Relaxed structures: amorphous Si93Ba7 oxynitride with 77% N

A learned potential made each cell by melting and quenching, and DFT then relaxed it at 0 K.

A cell of the glass, with its volume free (Ba3N44O13Si38), relaxed in r2SCAN+rVV10:
98
Lattice="10.4933 0 0 0 10.4933 0 0 0 10.4933" pbc="T T T"
N 9.232 5.761 0.125
Si 1.257 3.149 0.44
N 5.053 3.4 0.388
N 1.621 4.817 0.577
Si 3.848 2.077 0.847
N 7.42 9.815 0.879
N 4.218 0.558 1.261
Si 7.7 0.904 1.357
N 9.43 1.208 1.364
N 2.2 6.974 1.585
N 7.429 6.098 1.71
Si 8.968 5.217 1.819
N 0.977 2.713 2.08
Si 1.398 5.551 2.136
Si 4.769 4.151 2.218
N 3.579 3.013 2.329
N 8.642 3.602 2.423
N 4.618 5.9 2.408
N 4.283 8.666 2.511
Si 3.743 10.238 2.648
Si 9.929 2.32 2.657
Si 3.49 7.268 2.715
Ba 9.466 8.791 2.749
N 10.276 5.776 2.805
Si 6.255 5.894 2.929
O 2.046 10.254 2.907
N 7.134 1.399 2.959
Si 2.189 3.036 3.31
N 6.119 4.168 3.283
Si 7.395 3.053 3.516
O 10.128 0.936 3.612
N 1.952 4.715 3.554
N 4.582 0.584 3.902
Si 6.263 0.357 4.039
Si 1.164 0.555 4.007
O 6.876 9.323 3.994
O 2.684 7.17 4.169
Si 0.383 4.897 4.266
O 6.699 6.719 4.271
N 10.255 3.336 4.428
N 2.123 1.874 4.624
Si 6.457 8.156 5.057
O 9.128 8.971 5.19
N 7.706 3.022 5.285
O 4.871 8.334 5.318
Si 4.437 1.134 5.499
N 0.899 10.346 5.516
Si 2.321 6.616 5.63
N 6.155 0.799 5.737
Si 9.385 2.732 5.735
N 0.693 5.893 5.662
O 3.413 5.409 6.061
Si 2.004 0.915 6.214
Si 9.88 9.925 6.202
N 4.1 2.676 6.328
N 3.463 0.01 6.352
N 9.004 1.096 6.393
Si 7.347 1.687 6.521
O 7.126 7.782 6.536
Ba 6.417 5.063 6.556
Si 4.01 8.872 6.624
N 2.547 7.898 6.773
Si 3.189 4.109 7.042
N 9.831 3.646 7.125
Si 0.204 5.176 7.141
N 0.026 9.081 7.625
N 1.557 1.613 7.718
N 1.631 4.347 7.777
Si 4.8 2.329 7.92
N 6.56 2.514 7.946
N 4.97 8.511 7.925
Si 6.597 8.349 8.018
Si 0.604 2.973 8.145
O 9.785 6.185 8.064
Si 1.582 8.398 8.077
N 4.32 4.018 8.323
O 7.5 9.644 8.523
N 4.258 1.068 8.823
Si 2.582 0.949 9.047
Si 0.034 9.747 9.188
N 1.847 9.813 9.247
O 9.628 0.57 9.267
N 1.354 7.076 9.304
N 6.575 4.873 9.582
Si 10.111 6.85 9.564
N 7.124 7.519 9.563
Si 6.655 3.09 9.653
Si 4.799 4.75 9.745
N 10.473 2.959 9.779
O 3.904 6.075 10.038
Si 7.975 9.016 10.019
N 9.656 8.497 10.076
Si 9.338 1.802 10.28
N 2.452 2.14 10.323
Si 7.501 6.09 10.415
Ba 4.72 9.039 10.441
N 7.634 2.082 10.485
Si 2.309 6.28 10.476

A cell of the glass, with its volume free (Ba3N44O13Si38), relaxed in r2SCAN+rVV10:
98
Lattice="10.6791 0 0 0 10.6791 0 0 0 10.6791" pbc="T T T"
Si 9.823 10.637 0.076
N 6.877 1.671 0.35
Si 2.028 2.567 0.397
Si 3.503 10.478 0.438
N 3.219 3.835 0.52
N 2.859 8.87 0.609
Ba 6.669 8.09 0.847
Si 4.705 4.704 0.874
O 0.251 9.789 0.888
N 4.293 6.355 0.989
N 7.406 5.715 1.223
Si 8.861 4.902 1.335
Si 10.115 2.061 1.52
Si 1.482 9.147 1.716
O 4.016 0.51 1.83
N 9.053 0.597 1.808
N 1.123 2.14 1.796
Si 7.32 1.153 1.96
N 9.561 3.536 2.099
O 5.335 3.968 2.2
O 1.033 7.666 2.241
N 9.917 5.822 2.412
N 9.019 8.479 2.474
N 6.864 10.283 2.606
Si 10.192 7.41 2.861
Si 8.629 9.973 2.937
N 1.836 10.046 3.072
N 7.501 2.382 3.157
Si 3.212 0.27 3.286
Si 10.366 4.446 3.351
Si 1.305 2.528 3.465
Si 6.211 3.527 3.504
O 1.353 4.209 3.489
Ba 3.186 6.571 3.627
N 5.822 7.81 3.701
Si 5.924 9.483 3.855
N 2.708 1.784 4.115
N 10.491 2.221 4.196
Si 8.84 1.894 4.306
O 5.261 2.49 4.331
N 4.342 10.124 4.258
N 8.947 0.063 4.433
N 6.329 4.901 4.566
O 10.482 7.391 4.559
Si 6.428 6.699 4.795
N 9.767 4.779 4.935
Si 3.901 2.472 5.181
O 7.976 7.087 5.153
Si 9.413 6.417 5.355
N 6.495 10.108 5.426
Ba 0.798 10.364 5.528
Si 7.904 0.2 5.779
N 7.964 1.996 5.801
N 3.773 4.106 5.788
Si 4.859 10.339 5.89
Si 5.412 4.778 6.041
N 5.52 6.481 6.309
N 4.18 1.194 6.36
Si 10.251 4.442 6.563
N 2.858 6.707 6.58
Si 2.751 5.069 6.926
N 1.206 4.366 7.047
N 9.553 5.97 7.039
N 4.713 9.091 7.06
Si 4.286 7.371 7.188
N 8.751 0.191 7.294
Si 8.621 1.958 7.355
O 5.92 3.997 7.391
N 9.918 3.026 7.52
Si 3.444 1.279 7.878
N 1.752 1.701 7.886
O 9.113 8.341 7.864
Si 8.653 6.82 8.147
Si 0.853 3.111 8.194
N 2.91 10.331 8.319
N 3.453 4.597 8.481
Si 9.27 9.815 8.501
O 7.644 2.143 8.674
Si 4.969 3.825 8.723
Si 4.234 9.347 8.687
N 4.68 2.078 8.925
N 4.156 7.7 9.046
Si 1.557 0.374 9.052
N 0.071 10.319 9.115
N 7.499 6.516 9.199
N 1.186 3.538 9.821
Si 2.439 4.721 9.899
Si 5.662 1.18 9.957
O 8.516 9.884 9.998
Si 8.297 2.516 10.147
N 5.713 4.406 10.128
N 4.963 10.299 10.071
O 2.063 6.292 10.163
N 8.587 4.148 10.347
Si 7.231 5.225 10.268
N 2.343 0.944 10.496
N 9.772 1.718 10.511
Si 3.376 7.257 10.566

A cell of the glass, with its volume free (Ba3N46O14Si40), relaxed in r2SCAN+rVV10:
103
Lattice="10.7951 0 0 0 10.7951 0 0 0 10.7951" pbc="T T T"
N 3.634 5.365 0.003
Si 1.934 5.855 0.059
N 1.642 7.458 0.217
N 2.599 9.711 0.191
N 10.49 3.301 0.316
Si 9.174 9.528 0.419
Si 1.282 10.731 0.442
N 8.948 0.429 0.931
Si 1.058 2.274 0.928
Si 8.035 6.886 1.051
N 6.897 3.232 1.284
Si 4.676 5.968 1.296
N 6.45 6.119 1.288
Si 2.489 8.415 1.337
N 1.077 5.333 1.448
Si 10.29 4.578 1.505
N 8.304 8.51 1.643
O 2.323 3.07 1.708
N 8.83 5.44 1.678
N 3.826 7.409 1.83
N 1.063 0.81 1.903
Ba 4.991 1.265 1.962
Si 7.274 4.66 2.064
O 5.743 9.109 2.39
O 4.544 4.813 2.504
Si 9.02 0.577 2.623
Si 1.634 4.253 2.64
O 1.659 9.09 2.63
O 7.434 0.117 2.896
N 0.034 3.71 2.933
Si 7.306 9.265 2.932
Si 4.729 8.061 3.109
Si 0.915 10.484 3.25
O 8.907 2.042 3.396
N 10.055 10.376 3.51
N 6.984 4.551 3.801
Si 5.252 4.553 3.979
O 2.317 4.704 4.01
O 5.101 2.845 4.133
Si 10.004 2.944 4.174
N 5.381 6.81 4.168
N 3.731 8.669 4.35
N 7.354 8.955 4.562
N 4.678 0.45 4.736
N 1.806 10.754 4.796
Si 3.471 10.162 5.132
Si 7.91 4.948 5.238
Si 6.826 7.492 5.156
N 9.363 4.048 5.345
N 8.164 6.558 5.348
Si 4.454 1.95 5.401
Si 4.228 7.418 5.399
Ba 7.435 0.801 5.498
N 0.123 2.235 5.455
Si 2.697 4.184 5.521
N 4.394 4.719 5.547
Ba 10.115 8.325 5.548
N 2.824 2.457 5.626
Si 1.519 1.335 5.835
Si 10.653 3.689 6.438
N 5.642 7.683 6.53
N 1.375 4.609 6.558
N 3.133 7.046 6.649
N 7.026 4.427 6.723
N 3.653 9.79 6.812
Si 5.342 4.131 6.891
N 5.247 2.377 7.01
N 9.358 10.479 7.193
Si 5.187 9.231 7.502
N 1.255 1.054 7.604
N 6.502 10.224 7.643
Si 4.564 6.78 7.73
Si 2.822 8.504 7.653
O 8.426 8.169 7.802
Si 10.411 0.625 8.041
N 4.634 5.143 8.118
O 9.155 5.745 8.055
Si 8.069 9.743 8.107
N 10.608 3.585 8.168
Si 7.754 4.843 8.213
Si 1.349 4.358 8.278
N 1.316 8.672 8.3
Si 5.342 1.742 8.717
N 4.307 8.189 8.663
Si 8.388 6.963 8.835
O 3.886 0.981 8.918
Si 2.372 1.657 8.886
N 2.634 3.381 8.855
O 6.946 6.171 8.87
N 9.527 1.423 9.248
O 1.309 5.548 9.367
N 8.095 3.759 9.487
Si 3.997 4.306 9.478
Si 9.713 3.09 9.554
N 5.218 3.195 9.727
N 6.721 1.392 9.848
N 8.206 9.818 9.801
Si 1.333 8.718 9.946
Si 8.232 0.676 10.175
N 1.527 1.381 10.33
Si 6.776 3.058 10.44
O 8.809 7.182 10.379
N 0.039 9.606 10.726

A cell of the glass, with its volume free (Ba3N44O13Si38), relaxed in r2SCAN+rVV10:
98
Lattice="10.5931 0 0 0 10.5931 0 0 0 10.5931" pbc="T T T"
Si 7.941 0.826 0.096
N 10.225 8.896 0.334
Si 0.099 1.292 0.453
Si 6.234 2.519 0.481
Si 1.253 8.367 0.503
N 3.281 6.702 0.744
N 4.05 0.768 0.922
N 6.515 0.865 1
Si 1.7 5.873 1.052
N 9.237 0.763 1.252
N 5.442 8.703 1.532
N 2.496 9.128 1.47
N 1.402 1.299 1.592
N 1.578 4.217 1.55
N 0.639 7.074 1.601
N 5.825 3.571 1.701
N 8.12 7.472 1.672
Si 9.734 8.005 1.723
Si 5.371 10.473 1.744
Si 2.737 0.182 1.804
Si 3.832 7.957 1.802
Ba 8.406 4.824 2.43
Si 1.633 2.815 2.504
Si 6.851 8.183 2.531
Si 8.845 10.54 2.714
N 3.239 2.562 3.01
Si 4.751 3.47 2.987
N 9.793 9.16 3.014
N 7.138 9.901 3.111
N 4.02 10.503 3.203
N 4.113 7.629 3.463
N 4.271 4.971 3.594
N 0.465 2.802 3.778
N 6.685 6.923 3.94
O 9.166 0.873 3.993
Si 3.795 1.407 4.144
Si 5.026 6.383 4.249
N 5.303 2.302 4.339
Si 4.063 9.081 4.358
Si 9.613 2.29 4.608
O 8.089 3.019 4.63
N 1.69 6.002 4.593
Si 9.68 8.782 4.682
N 9.673 7.07 4.842
Si 3.017 5.106 4.866
Si 6.838 9.877 4.893
O 2.592 8.971 4.993
N 2.335 1.005 5.078
Si 7.951 7.079 5.207
Si 6.711 2.286 5.334
Si 1.39 2.465 5.256
O 2.533 3.606 5.431
N 8.073 8.808 5.443
N 5.313 9.411 5.392
O 0.151 9.746 5.398
Si 0.402 6.206 5.569
O 7.093 0.731 5.651
Si 1.704 10.091 5.694
N 4.386 5.941 5.837
O 10.087 4.863 5.879
N 10.44 2.324 6.135
O 7.591 5.919 6.321
N 6.636 3.077 6.851
Si 10.27 3.785 7.068
N 0.853 6.819 7.226
Si 7.427 4.588 7.298
Si 4.449 5.378 7.438
N 1.752 9.735 7.364
O 1.953 1.733 7.524
N 3.986 3.66 7.539
N 1.186 4.158 7.804
Si 0.987 8.322 8.004
Si 2.496 3.14 8.113
N 8.913 4.08 8.1
Ba 5.634 10.116 8.061
Si 5.493 3.305 8.19
N 6.032 5.02 8.287
O 10.017 8.747 8.29
Si 1.556 5.739 8.389
Si 1.77 0.41 8.474
N 3.27 6.05 8.46
O 3.291 0.402 9.119
O 4.834 8.05 9.336
N 1.883 8.081 9.5
Si 9.735 9.763 9.535
N 8.125 10.24 9.508
N 0.452 0.373 9.583
N 5.259 2.312 9.576
Si 3.466 7.275 9.63
Ba 7.392 7.171 9.728
N 2.559 2.842 9.834
Si 8.923 3.68 9.84
N 1.169 5.414 10.031
Si 3.763 1.647 10.111
N 7.77 2.522 10.283
N 10.391 2.906 10.429
Si 1.264 3.777 10.489
O 8.576 5.065 10.569

A cell of the glass, with its volume free (Ba3N46O14Si40), relaxed in r2SCAN+rVV10:
103
Lattice="10.9156 0 0 0 10.9156 0 0 0 10.9156" pbc="T T T"
N 0.809 1.446 0.051
Si 4.251 3.83 0.145
N 8.479 4.797 0.059
N 10.134 7.967 0.317
N 3.193 10.727 0.347
Si 1.504 10.808 0.265
Si 8.733 3.102 0.355
Si 8.399 8.334 0.375
N 5.673 10.512 0.484
Si 7.094 5.638 0.626
Si 4.555 0.784 0.783
N 5.572 4.791 0.767
Si 2.151 4.687 1.178
N 0.572 4.075 1.311
Si 0.195 2.407 1.371
N 3.39 3.635 1.62
O 0.821 10.137 1.574
O 9.471 2.463 1.653
Si 10.099 7.778 2.016
N 8.428 8.23 2.142
N 4.681 1.387 2.441
N 7.062 5.819 2.388
Si 5.483 5.168 2.515
N 1.778 5.875 2.48
Ba 5.751 8.751 2.453
O 0.611 1.59 2.68
Si 0.193 5.11 2.653
N 9.857 6.212 2.66
O 4.396 6.412 2.777
Si 1.352 9.439 2.897
Si 3.899 2.863 3.041
Si 8.257 6.741 3.166
O 0.06 8.512 3.199
N 2.787 8.483 3.334
Si 2.917 6.708 3.46
O 6.817 10.902 3.643
N 5.157 3.976 3.689
Si 5.507 0.839 3.816
O 10.796 4.079 3.845
Si 1.531 1.467 4.006
N 1.719 10.658 4.02
N 2.718 2.573 4.132
Ba 9.206 10.79 4.508
O 7.988 7.213 4.636
Si 2.946 9.687 4.614
O 4.353 10.591 4.648
N 5.316 1.9 5.192
N 3.015 6.306 5.175
N 0.447 1.774 5.337
Si 0.15 3.485 5.28
Si 5.466 3.641 5.379
N 2.547 8.919 6.07
Si 4.484 0.77 6.155
N 1.367 4.243 6.245
Si 3.58 7.57 6.167
N 6.78 4.34 6.338
N 9.858 3.879 6.421
Si 2.844 5.007 6.382
N 5.102 7.977 6.52
N 4.341 4.229 6.611
N 2.865 0.733 6.716
Si 1.169 1.276 6.841
N 7.952 1.885 6.833
Si 8.229 3.511 6.909
N 5.661 10.769 6.949
Ba 8.008 7.259 7.126
N 8.551 10.117 7.059
Si 7.364 0.418 7.312
N 0.666 10.609 7.348
Si 2.305 10.066 7.357
Si 0.277 3.972 7.549
Si 5.105 9.273 7.63
Si 5.668 4.641 7.753
O 2.615 5.905 7.814
Si 9.993 10.041 8.015
N 0.761 2.375 8.102
O 8.427 4.563 8.297
N 3.545 9.567 8.441
N 10.231 8.458 8.537
O 6.003 3.301 8.709
N 5.616 5.979 8.742
N 0.174 5.084 8.842
N 6.109 8.805 8.923
N 6.873 0.556 9.06
N 9.823 0.455 9.243
Si 1.818 5.654 9.274
Si 10.865 1.788 9.493
Si 9.513 4.605 9.519
Si 5.632 7.326 9.704
Si 6.23 2.097 9.76
Si 0.284 8.24 9.869
N 9.897 3.048 10.025
O 1.414 7.026 9.982
Si 8.364 0.529 10.089
Si 3.233 9.318 10.123
N 1.47 9.484 10.094
Si 6.451 10.038 10.052
N 2.8 4.792 10.449
O 4.209 7.976 10.506
N 4.749 2.196 10.634
N 8.074 9.84 10.626
N 7.593 1.969 10.832
N 7.029 7.241 10.856

A cell of the glass, with its volume free (Ba3N44O13Si38), relaxed in r2SCAN+rVV10:
98
Lattice="10.6245 0 0 0 10.6245 0 0 0 10.6245" pbc="T T T"
Si 3.575 3.887 -0.001
O 3.955 8.615 0.171
N 6.674 7.682 0.302
O 1.186 1.085 0.449
N 6.432 10.149 0.379
N 1.766 4.226 0.509
Si 2.445 7.873 0.485
N 1.353 9.299 0.608
N 9.489 3.881 0.663
N 6.831 2.438 0.87
Si 8.191 7.105 0.883
N 8.979 8.694 0.855
Si 5.483 8.759 0.878
N 4.477 3.883 1.422
Si 6.803 0.798 1.455
Si 10.473 8.969 1.559
Si 1.531 0.18 1.797
N 2.601 7.007 1.945
Si 5.591 2.755 2.058
Si 1.574 4.374 2.216
O 8.122 0.529 2.29
Si 9.162 4.624 2.295
N 8.542 6.337 2.332
N 5.403 1.044 2.375
N 4.951 8.825 2.461
N 10.617 10.437 2.482
N 2.805 0.325 2.769
N 0.134 7.804 2.78
Si 3.938 7.553 2.947
Si 4.187 4.412 3.025
N 0.129 4.763 2.989
Si 4.389 10.444 3.048
N 8.257 3.746 3.303
N 2.629 3.858 3.34
Si 9.15 10.539 3.342
N 4.602 6.065 3.428
Si 1.623 7.344 3.413
N 5.573 3.525 3.613
Si 9.23 7.431 3.552
O 2.825 8.337 3.944
N 8.503 9.01 3.923
Si 7.075 3.891 4.42
O 9.373 0.992 4.563
Si 0.188 5.191 4.734
N 1.603 6.239 4.721
N 4.795 10.027 4.653
Ba 1.49 1.747 4.822
N 9.643 6.538 4.975
Si 5.008 5.796 5.065
N 6.618 5.347 5.328
Si 7.808 9.24 5.558
O 7.523 2.849 5.653
N 3.884 4.66 5.746
Si 8.357 1.482 5.781
Si 4.966 8.685 5.816
N 7.156 0.245 5.855
Si 5.362 0.357 5.92
N 0.28 3.989 5.896
N 4.15 7.126 5.881
N 6.632 8.01 5.904
O 4.698 1.856 6.018
Si 2.74 5.983 5.977
N 9.233 8.965 6.443
Si 9.658 7.29 6.55
Si 7.029 6.422 6.579
Si 4.117 3.262 6.685
O 9.432 1.523 7.015
N 4.871 9.827 7.114
N 2.524 2.853 7.258
Si 1.079 4.043 7.37
N 8.515 6.249 7.371
N 1.935 5.642 7.453
O 5.343 3.499 7.774
O 6.011 6.032 7.85
N 0.045 7.724 7.906
Si 9.571 9.173 8.142
Ba 4.222 7.652 8.539
Si 9.826 1.484 8.612
Si 0.982 6.508 8.633
Ba 6.008 1.021 8.82
Si 2.396 2.027 8.791
Si 5.853 4.691 8.782
N 8.036 9.295 8.792
O 2.391 0.342 8.874
N 0.643 2.636 8.92
N 10.53 5.039 8.885
Si 8.763 5.511 8.904
N 10.476 10.488 8.857
N 7.448 4.403 9.396
N 8.556 1.831 9.572
O 4.534 5.018 9.725
N 3.594 2.463 9.813
N 1.971 7.043 9.814
Si 1.18 10.532 9.889
Si 0.287 3.909 10.227
O 8.898 6.461 10.204
Si 7.705 9.136 10.363
Si 8.084 3.114 10.499
